Relaxed structures: F-43m ZnTe(110) on Fm-3m CaSe(100)

2 cells of ZnTe(110) on 3 of CaSe(100), with [1-10] along [011]; the film is strained by +3.2% and −2.7% in the plane and −0.7% along its normal. The learned potential PET-MAD placed the film on the substrate, for up to three pairs of terminations. DFT then relaxed up to 6 Å on each side of the interface, with the rest of the substrate held and the rest of the film rigid, and the same atoms of each slab alone.

The interface (21 Ca, 21 Se, 18 Te and 18 Zn atoms), relaxed in r2SCAN+rVV10:
78
Lattice="4.1864 0 0 0 12.5591 0 0 0 51.2" pbc="T T F"
Se 2.094 2.092 6.61
Se 2.094 6.279 6.61
Se 2.094 10.465 6.61
Ca 0.001 -0.001 6.722
Ca 0.001 4.185 6.722
Ca 0.001 8.372 6.722
Se 4.185 -0.001 9.617
Ca 2.094 2.093 9.575
Se 4.185 4.186 9.617
Ca 2.094 6.279 9.575
Se 4.185 8.372 9.617
Ca 2.094 10.466 9.575
Ca 0 0 12.554
Se 2.093 2.093 12.554
Ca 0 4.186 12.554
Se 2.093 6.279 12.554
Ca 0 8.373 12.554
Se 2.093 10.466 12.554
Se 0 0 15.515
Ca 2.093 2.093 15.515
Se 0 4.186 15.515
Ca 2.093 6.279 15.515
Se 0 8.373 15.515
Ca 2.093 10.466 15.515
Ca 0 0 18.475
Se 2.093 2.093 18.475
Ca 0 4.186 18.475
Se 2.093 6.279 18.475
Ca 0 8.373 18.475
Se 2.093 10.466 18.475
Ca 2.096 2.08 21.373
Se 0.003 4.212 21.442
Ca 2.096 10.467 21.45
Se 0.003 12.538 21.374
Ca 2.096 6.258 21.453
Se 0.003 8.332 21.469
Se 2.099 2.049 24.201
Ca 0.004 0.008 24.284
Ca 0.005 4.016 24.384
Ca 0.004 8.467 24.392
Se 2.097 10.511 24.408
Se 2.099 6.146 24.666
Zn 2.104 6.614 27.17
Te 0.01 1.775 27.305
Te 0.011 8.117 27.452
Zn 2.104 0.49 27.991
Te 2.108 4.889 29.316
Zn 0.015 3.32 29.486
Zn 0.015 9.515 29.601
Te 2.108 11.093 29.622
Te 0.018 1.755 31.627
Zn 2.111 6.34 31.552
Zn 2.111 0.17 31.687
Te 0.018 7.939 31.682
Zn 0.02 3.265 33.772
Te 2.112 4.855 33.773
Zn 0.02 9.544 33.772
Te 2.112 11.135 33.773
Zn 2.113 0.125 35.91
Te 0.019 1.716 35.91
Zn 2.113 6.405 35.91
Te 0.019 7.995 35.91
Zn 0.02 3.265 38.047
Te 2.112 4.855 38.047
Zn 0.02 9.544 38.047
Te 2.112 11.135 38.047
Zn 2.113 0.135 40.155
Te 0.019 1.731 40.193
Zn 2.113 6.415 40.155
Te 0.019 8.01 40.193
Te 2.108 4.843 42.284
Te 2.108 11.123 42.284
Zn 0.017 3.243 42.392
Zn 0.017 9.523 42.392
Zn 2.104 0.588 43.876
Zn 2.104 6.868 43.876
Te 0.012 1.857 44.623
Te 0.012 8.137 44.623

The strained slab of F-43m ZnTe(110) alone (18 Te and 18 Zn atoms), relaxed in r2SCAN+rVV10:
36
Lattice="4.1864 0 0 0 12.5591 0 0 0 30.72" pbc="T T F"
Te 0.017 1.85 6.645
Te 0.015 8.131 6.653
Zn 2.108 0.584 7.394
Zn 2.107 6.862 7.399
Zn 0.022 3.232 8.879
Zn 0.021 9.516 8.883
Te 2.114 4.834 8.988
Te 2.113 11.114 8.987
Zn 2.117 0.124 11.118
Te 0.023 1.72 11.078
Zn 2.116 6.405 11.118
Te 0.021 7.999 11.076
Zn 0.024 3.251 13.225
Te 2.117 4.841 13.225
Zn 0.024 9.53 13.225
Te 2.117 11.12 13.225
Zn 2.117 0.111 15.362
Te 0.024 1.701 15.362
Zn 2.117 6.39 15.362
Te 0.024 7.981 15.362
Zn 0.024 3.251 17.499
Te 2.117 4.841 17.499
Zn 0.024 9.53 17.499
Te 2.117 11.12 17.499
Zn 2.117 0.121 19.607
Te 0.023 1.716 19.645
Zn 2.117 6.4 19.607
Te 0.023 7.996 19.645
Te 2.112 4.829 21.736
Te 2.112 11.108 21.736
Zn 0.021 3.229 21.845
Zn 0.021 9.508 21.845
Zn 2.108 0.574 23.328
Zn 2.108 6.853 23.328
Te 0.016 1.843 24.075
Te 0.016 8.123 24.075
